Relaxed surfaces of Rh2TaGa (Fm-3m)

Miller indices refer to the conventional cell with roughly a = 6.2 Å. A slab's termination, or an adsorbate's site, needn't be the most stable one. Unless it was free, the lattice is the bulk crystal's, which may come from another functional.

A (110) slab with F added as an adsorbate (FGa8Rh16Ta8), relaxed in r2SCAN with the first 16 atoms held:
33
Lattice="4.3828 6.1982 0 -4.3828 6.1982 0 0 0 21.4742" pbc="T T F"
Ga 0 3.099 6.039
Ga 0 9.297 6.039
Ta 0 0 6.268
Ta 0 6.198 6.268
Rh -2.191 4.647 6.365
Rh 2.191 4.647 6.365
Rh -2.191 7.75 6.365
Rh 2.191 7.75 6.365
Rh 0 1.55 8.391
Ta -2.191 3.099 8.391
Ta 2.191 3.099 8.391
Rh 0 4.649 8.391
Ga -2.191 6.198 8.391
Ga 2.191 6.198 8.391
Rh 0 7.748 8.391
Rh 0 10.847 8.391
Ta 0 0 10.617
Ga -0.068 3.099 10.591
Rh 2.191 4.612 10.563
Rh -2.191 4.679 10.55
Ta 0 6.198 10.617
Rh 2.191 7.717 10.55
Rh -2.192 7.784 10.563
Ga 0.068 9.297 10.591
Rh -0.034 1.55 12.6
Rh -0.034 4.648 12.6
Rh 0.034 7.749 12.6
Rh 0.034 10.847 12.6
Ta 2.191 3.099 12.669
Ga -2.192 6.238 12.898
Ga 2.191 6.159 12.898
Ta -2.192 3.1 13.055
F 2.19 9.299 14.906
